Relaxed structures: Pnma SnS(100) on F-43m GaAs(111)A

6 cells of SnS(100) on 8 of GaAs(111)A, with [010] along [10-1]; the film is strained by +4.2% and +0.8% in the plane and −1.8% along its normal. The learned potential PET-MAD placed the film on the substrate, for up to three pairs of terminations. DFT then relaxed up to 6 Å on each side of the interface, with the rest of the substrate held and the rest of the film rigid, and the same atoms of each slab alone.

The interface (56 As, 56 Ga, 48 S and 48 Sn atoms), relaxed in r2SCAN+rVV10:
208
Lattice="7.9899 0 0 0 13.8389 0 0 0 57.6" pbc="T T F"
Ga 0 0.002 7.115
Ga 3.995 6.921 7.115
As 4 2.304 7.982
As 0.005 9.223 7.982
As 0.001 2.205 8.406
As 2.091 5.816 8.403
As 5.91 5.815 8.397
As 3.996 9.124 8.406
As 1.915 12.734 8.397
As 6.086 12.735 8.403
Ga 3.998 0.146 9.064
Ga 2.131 3.382 9.058
Ga 5.864 3.388 9.063
Ga 0.003 7.066 9.064
Ga 1.869 10.307 9.063
Ga 6.126 10.302 9.058
Ga 0.01 0 9.625
Ga 4.005 6.919 9.625
As 1.994 3.462 11.587
As 5.997 3.462 11.591
As 0.002 6.913 11.591
As 2.002 10.381 11.591
As 5.989 10.381 11.587
As 3.997 13.833 11.591
As 0.001 0.001 11.926
As 3.996 6.92 11.926
Ga 1.998 1.153 12.48
Ga 5.992 1.153 12.48
Ga 0 4.613 12.48
Ga 3.995 4.613 12.48
Ga 1.998 8.073 12.48
Ga 5.992 8.073 12.48
Ga 0 11.532 12.48
Ga 3.995 11.532 12.48
As 1.998 1.153 14.926
As 5.992 1.153 14.926
As 0 4.613 14.926
As 3.995 4.613 14.926
As 1.998 8.073 14.926
As 5.992 8.073 14.926
As 0 11.532 14.926
As 3.995 11.532 14.926
Ga 0 2.307 15.742
Ga 3.995 2.307 15.742
Ga 1.998 5.766 15.742
Ga 5.992 5.766 15.742
Ga 0 9.226 15.742
Ga 3.995 9.226 15.742
Ga 1.998 12.686 15.742
Ga 5.992 12.686 15.742
As 0 2.307 18.188
As 3.995 2.307 18.188
As 1.998 5.766 18.188
As 5.992 5.766 18.188
As 0 9.226 18.188
As 3.995 9.226 18.188
As 1.998 12.686 18.188
As 5.992 12.686 18.188
Ga 0 0 19.004
Ga 3.995 0 19.004
Ga 1.998 3.46 19.004
Ga 5.992 3.46 19.004
Ga 0 6.919 19.004
Ga 3.995 6.919 19.004
Ga 1.998 10.379 19.004
Ga 5.992 10.379 19.004
As 0 0 21.45
As 3.995 0 21.45
As 1.998 3.46 21.45
As 5.992 3.46 21.45
As 0 6.919 21.45
As 3.995 6.919 21.45
As 1.998 10.379 21.45
As 5.992 10.379 21.45
Ga 1.998 1.153 22.265
Ga 5.992 1.153 22.265
Ga 0 4.613 22.265
Ga 3.995 4.613 22.265
Ga 1.998 8.073 22.265
Ga 5.992 8.073 22.265
Ga 0 11.532 22.265
Ga 3.995 11.532 22.265
As 1.977 1.148 24.714
As 6.007 1.147 24.714
As 3.991 4.623 24.681
As 7.987 4.614 24.714
As 1.992 8.066 24.7
As 5.993 8.065 24.7
As 3.993 11.551 24.746
As 7.987 11.563 24.721
Ga 3.992 2.315 25.447
Ga 2.003 5.76 25.516
Ga 5.98 5.759 25.516
Ga 3.992 9.214 25.491
Ga 7.987 9.244 25.467
Ga 7.987 2.325 25.581
Ga 1.989 12.696 25.631
Ga 5.996 12.696 25.632
As 3.99 2.34 27.883
As 7.986 9.206 27.937
As 7.984 2.072 28.006
As 2.101 5.779 27.962
As 5.876 5.779 27.962
As 3.99 9.099 27.974
As 1.729 12.867 28.13
As 6.251 12.867 28.131
Ga 2.057 10.493 28.308
Ga 5.924 10.493 28.308
Ga 3.99 13.753 28.292
Ga 7.983 6.78 28.519
Ga 1.886 3.453 28.619
Ga 6.092 3.452 28.619
Sn 3.989 6.899 29.655
Sn 7.981 1.428 31.076
Sn 3.986 1.494 31.106
S 2.001 3.318 31.058
S 5.972 3.318 31.058
Sn 7.98 7.367 31.107
Sn 7.98 11.248 31.23
Sn 3.984 11.374 31.283
S 1.919 8.929 31.36
S 6.05 8.929 31.358
S 2.01 13.052 31.708
S 5.959 13.052 31.707
S 3.985 6.057 33.24
S 7.979 6.168 33.289
Sn 2.079 4.451 33.626
Sn 5.891 4.451 33.626
S 7.98 1.515 33.749
S 3.985 1.584 33.69
S 3.984 10.773 33.789
S 7.979 10.812 33.81
Sn 1.986 9.065 33.974
Sn 5.982 9.065 33.973
Sn 1.977 13.701 34.215
Sn 5.992 13.701 34.215
Sn 3.987 3.134 36.581
Sn 7.982 3.134 36.581
Sn 3.987 7.747 36.581
Sn 7.982 7.747 36.581
Sn 3.987 12.36 36.581
Sn 7.982 12.36 36.581
S 1.986 1.437 36.936
S 5.981 1.437 36.936
S 1.986 6.05 36.936
S 5.981 6.05 36.936
S 1.986 10.663 36.936
S 5.981 10.663 36.936
S 3.982 3.746 39.154
S 7.977 3.746 39.154
S 3.982 8.359 39.154
S 7.977 8.359 39.154
S 3.982 12.972 39.154
S 7.977 12.972 39.154
Sn 1.985 0.831 39.51
Sn 5.98 0.831 39.51
Sn 1.985 5.444 39.51
Sn 5.98 5.444 39.51
Sn 1.985 10.057 39.51
Sn 5.98 10.057 39.51
Sn 3.98 2.095 42.062
Sn 7.975 2.095 42.062
Sn 3.98 6.708 42.062
Sn 7.975 6.708 42.062
Sn 3.98 11.321 42.062
Sn 7.975 11.321 42.062
S 1.985 3.791 42.425
S 5.98 3.791 42.425
S 1.985 8.404 42.425
S 5.98 8.404 42.425
S 1.985 13.017 42.425
S 5.98 13.017 42.425
S 3.984 1.486 44.634
S 7.978 1.486 44.634
S 3.984 6.099 44.634
S 7.978 6.099 44.634
S 3.984 10.712 44.634
S 7.978 10.712 44.634
Sn 1.986 4.403 44.997
Sn 5.981 4.403 44.997
Sn 1.986 9.016 44.997
Sn 5.981 9.016 44.997
Sn 1.986 13.629 44.997
Sn 5.981 13.629 44.997
Sn 3.98 3.164 47.59
Sn 7.975 3.164 47.59
Sn 3.98 7.777 47.59
Sn 7.975 7.777 47.59
Sn 3.98 12.39 47.59
Sn 7.975 12.39 47.59
S 1.981 1.452 47.939
S 5.976 1.452 47.939
S 1.981 6.065 47.939
S 5.976 6.065 47.939
S 1.981 10.678 47.939
S 5.976 10.678 47.939
S 3.98 3.77 50.126
S 7.975 3.77 50.126
S 3.98 8.383 50.126
S 7.975 8.383 50.126
S 3.98 12.996 50.126
S 7.975 12.996 50.126
Sn 1.981 0.876 50.479
Sn 5.976 0.876 50.479
Sn 1.981 5.489 50.479
Sn 5.976 5.489 50.479
Sn 1.981 10.102 50.479
Sn 5.976 10.102 50.479

The strained slab of Pnma SnS(100) alone (48 S and 48 Sn atoms), relaxed in r2SCAN+rVV10:
96
Lattice="7.9899 0 0 0 13.8389 0 0 0 33.6" pbc="T T F"
Sn 3.98 2.081 7.117
Sn 7.975 2.081 7.117
Sn 3.98 6.694 7.117
Sn 7.975 6.694 7.117
Sn 3.98 11.307 7.117
Sn 7.975 11.307 7.117
S 1.983 3.794 7.467
S 5.977 3.794 7.467
S 1.983 8.407 7.467
S 5.977 8.407 7.467
S 1.983 13.02 7.467
S 5.977 13.02 7.467
S 3.98 1.499 9.647
S 7.975 1.499 9.647
S 3.98 6.112 9.647
S 7.975 6.112 9.647
S 3.98 10.725 9.647
S 7.975 10.725 9.647
Sn 1.983 4.394 10.009
Sn 5.978 4.394 10.009
Sn 1.983 9.007 10.009
Sn 5.978 9.007 10.009
Sn 1.983 13.62 10.009
Sn 5.978 13.62 10.009
Sn 3.985 3.15 12.593
Sn 7.98 3.15 12.593
Sn 3.985 7.763 12.593
Sn 7.98 7.763 12.593
Sn 3.985 12.376 12.593
Sn 7.98 12.376 12.593
S 1.984 1.452 12.948
S 5.979 1.452 12.948
S 1.984 6.065 12.948
S 5.979 6.065 12.948
S 1.984 10.678 12.948
S 5.979 10.678 12.948
S 3.98 3.762 15.166
S 7.974 3.762 15.166
S 3.98 8.375 15.166
S 7.974 8.375 15.166
S 3.98 12.988 15.166
S 7.974 12.988 15.166
Sn 1.983 0.847 15.522
Sn 5.978 0.847 15.522
Sn 1.983 5.46 15.522
Sn 5.978 5.46 15.522
Sn 1.983 10.073 15.522
Sn 5.978 10.073 15.522
Sn 3.978 2.111 18.074
Sn 7.972 2.111 18.074
Sn 3.978 6.724 18.074
Sn 7.972 6.724 18.074
Sn 3.978 11.337 18.074
Sn 7.972 11.337 18.074
S 1.983 3.807 18.438
S 5.978 3.807 18.438
S 1.983 8.42 18.438
S 5.978 8.42 18.438
S 1.983 13.033 18.438
S 5.978 13.033 18.438
S 3.981 1.501 20.646
S 7.976 1.501 20.646
S 3.981 6.114 20.646
S 7.976 6.114 20.646
S 3.981 10.727 20.646
S 7.976 10.727 20.646
Sn 1.984 4.419 21.009
Sn 5.979 4.419 21.009
Sn 1.984 9.032 21.009
Sn 5.979 9.032 21.009
Sn 1.984 13.645 21.009
Sn 5.979 13.645 21.009
Sn 3.978 3.18 23.603
Sn 7.973 3.18 23.603
Sn 3.978 7.793 23.603
Sn 7.973 7.793 23.603
Sn 3.978 12.406 23.603
Sn 7.973 12.406 23.603
S 1.978 1.468 23.952
S 5.973 1.468 23.952
S 1.978 6.081 23.952
S 5.973 6.081 23.952
S 1.978 10.694 23.952
S 5.973 10.694 23.952
S 3.978 3.785 26.139
S 7.973 3.785 26.139
S 3.978 8.398 26.139
S 7.973 8.398 26.139
S 3.978 13.011 26.139
S 7.973 13.011 26.139
Sn 1.979 0.892 26.491
Sn 5.974 0.892 26.491
Sn 1.979 5.505 26.491
Sn 5.974 5.505 26.491
Sn 1.979 10.117 26.491
Sn 5.974 10.117 26.491

The interface (56 As, 56 Ga, 48 S and 48 Sn atoms), relaxed in r2SCAN+rVV10:
208
Lattice="7.9899 0 0 0 13.8389 0 0 0 56" pbc="T T F"
As 4.051 2.331 6.539
As 7.944 2.33 6.541
As 5.997 5.704 6.536
As 3.949 9.249 6.541
As 0.056 9.25 6.539
As 2.002 12.624 6.536
Ga 0.418 0.232 7.637
Ga 3.59 0.231 7.634
Ga 2.004 2.982 7.634
Ga 5.997 3.459 7.616
Ga 4.413 7.151 7.637
Ga 7.585 7.151 7.634
Ga 5.999 9.901 7.634
Ga 2.002 10.379 7.616
As 2 3.481 10.044
As 0.018 6.909 10.047
As 3.98 6.908 10.047
As 5.995 10.4 10.044
As 4.013 13.829 10.047
As 7.974 13.827 10.047
As 5.994 3.458 10.069
As 1.999 10.378 10.069
Ga 1.998 1.155 10.871
Ga 5.993 1.17 10.868
Ga 4.011 4.605 10.868
Ga 7.975 4.605 10.868
Ga 1.998 8.089 10.868
Ga 5.993 8.075 10.871
Ga 0.016 11.524 10.868
Ga 3.98 11.525 10.868
As 1.998 1.153 13.325
As 5.992 1.153 13.325
As 0 4.613 13.325
As 3.995 4.613 13.325
As 1.998 8.073 13.325
As 5.992 8.073 13.325
As 0 11.532 13.325
As 3.995 11.532 13.325
Ga 0 2.307 14.141
Ga 3.995 2.307 14.141
Ga 1.998 5.766 14.141
Ga 5.992 5.766 14.141
Ga 0 9.226 14.141
Ga 3.995 9.226 14.141
Ga 1.998 12.686 14.141
Ga 5.992 12.686 14.141
As 0 2.307 16.587
As 3.995 2.307 16.587
As 1.998 5.766 16.587
As 5.992 5.766 16.587
As 0 9.226 16.587
As 3.995 9.226 16.587
As 1.998 12.686 16.587
As 5.992 12.686 16.587
Ga 0 0 17.403
Ga 3.995 0 17.403
Ga 1.998 3.46 17.403
Ga 5.992 3.46 17.403
Ga 0 6.919 17.403
Ga 3.995 6.919 17.403
Ga 1.998 10.379 17.403
Ga 5.992 10.379 17.403
As 0 0 19.849
As 3.995 0 19.849
As 1.998 3.46 19.849
As 5.992 3.46 19.849
As 0 6.919 19.849
As 3.995 6.919 19.849
As 1.998 10.379 19.849
As 5.992 10.379 19.849
Ga 1.998 1.153 20.664
Ga 5.992 1.153 20.664
Ga 0 4.613 20.664
Ga 3.995 4.613 20.664
Ga 1.998 8.073 20.664
Ga 5.992 8.073 20.664
Ga 0 11.532 20.664
Ga 3.995 11.532 20.664
As 1.998 1.153 23.111
As 5.992 1.153 23.111
As 0 4.613 23.111
As 3.995 4.613 23.111
As 1.998 8.073 23.111
As 5.992 8.073 23.111
As 0 11.532 23.111
As 3.995 11.532 23.111
Ga 1.987 5.763 23.904
Ga 6.001 5.769 23.898
Ga 3.994 9.247 23.869
Ga 7.989 9.234 23.867
Ga 1.993 12.669 23.934
Ga 0.003 2.308 23.961
Ga 3.992 2.303 23.976
Ga 6 12.681 23.998
As 6.014 5.722 26.328
As 3.993 9.293 26.291
As 7.954 9.253 26.296
As 7.96 2.356 26.439
As 1.97 5.796 26.363
As 2.014 12.663 26.381
As 4.032 2.258 26.46
As 6.012 12.712 26.49
Ga 4.028 6.944 26.939
Ga 2.031 3.487 27.122
Ga 7.944 6.978 27.118
Ga 0.076 0.048 27.241
Ga 1.953 10.341 27.164
Ga 5.996 10.367 27.251
Ga 5.962 3.49 27.401
Ga 3.967 13.776 27.396
As 3.931 7.559 29.251
S 7.945 7.474 29.425
As 0.692 0.078 29.668
Sn 5.922 9.331 29.783
Sn 1.947 9.367 29.773
Sn 2.297 3.757 30.027
Sn 6.356 4.203 29.991
Sn 3.509 13.675 30.044
Sn 6.326 12.985 30.426
S 0.167 2.145 30.468
S 4.414 2.427 30.477
S 4.027 5.801 30.577
S 3.924 10.946 30.573
S 7.777 10.857 30.734
Sn 7.845 6.633 32.032
S 1.883 8.483 32.223
S 5.909 8.39 32.293
S 2.029 4.008 32.612
Sn 3.879 6.914 33.02
S 1.99 12.993 32.986
S 6.08 13.102 32.953
Sn 4.105 2.299 33.148
S 6.069 3.917 33.103
Sn 3.941 11.384 33.231
Sn 0.075 2.28 33.254
Sn 0.079 11.371 33.41
Sn 2.031 0.757 35.753
Sn 6.026 0.757 35.753
Sn 2.031 5.37 35.753
Sn 6.026 5.37 35.753
Sn 2.031 9.983 35.753
Sn 6.026 9.983 35.753
S 0.03 3.673 36.108
S 4.025 3.673 36.108
S 0.03 8.286 36.108
S 4.025 8.286 36.108
S 0.03 12.899 36.108
S 4.025 12.899 36.108
S 2.026 1.369 38.327
S 6.021 1.369 38.327
S 2.026 5.982 38.327
S 6.021 5.982 38.327
S 2.026 10.595 38.327
S 6.021 10.595 38.327
Sn 0.029 3.067 38.682
Sn 4.024 3.067 38.682
Sn 0.029 7.68 38.682
Sn 4.024 7.68 38.682
Sn 0.029 12.293 38.682
Sn 4.024 12.293 38.682
Sn 2.024 4.332 41.235
Sn 6.019 4.332 41.235
Sn 2.024 8.944 41.235
Sn 6.019 8.944 41.235
Sn 2.024 13.557 41.235
Sn 6.019 13.557 41.235
S 0.029 1.414 41.598
S 4.024 1.414 41.598
S 0.029 6.027 41.598
S 4.024 6.027 41.598
S 0.029 10.64 41.598
S 4.024 10.64 41.598
S 2.028 3.722 43.807
S 6.023 3.722 43.807
S 2.028 8.335 43.807
S 6.023 8.335 43.807
S 2.028 12.948 43.807
S 6.023 12.948 43.807
Sn 0.031 2.026 44.17
Sn 4.025 2.026 44.17
Sn 0.031 6.639 44.17
Sn 4.025 6.639 44.17
Sn 0.031 11.252 44.17
Sn 4.025 11.252 44.17
Sn 2.024 0.787 46.763
Sn 6.019 0.787 46.763
Sn 2.024 5.4 46.763
Sn 6.019 5.4 46.763
Sn 2.024 10.013 46.763
Sn 6.019 10.013 46.763
S 0.025 3.688 47.112
S 4.02 3.688 47.112
S 0.025 8.301 47.112
S 4.02 8.301 47.112
S 0.025 12.914 47.112
S 4.02 12.914 47.112
S 2.024 1.393 49.299
S 6.019 1.393 49.299
S 2.024 6.006 49.299
S 6.019 6.006 49.299
S 2.024 10.619 49.299
S 6.019 10.619 49.299
Sn 0.026 3.112 49.652
Sn 4.021 3.112 49.652
Sn 0.026 7.725 49.652
Sn 4.021 7.725 49.652
Sn 0.026 12.338 49.652
Sn 4.021 12.338 49.652
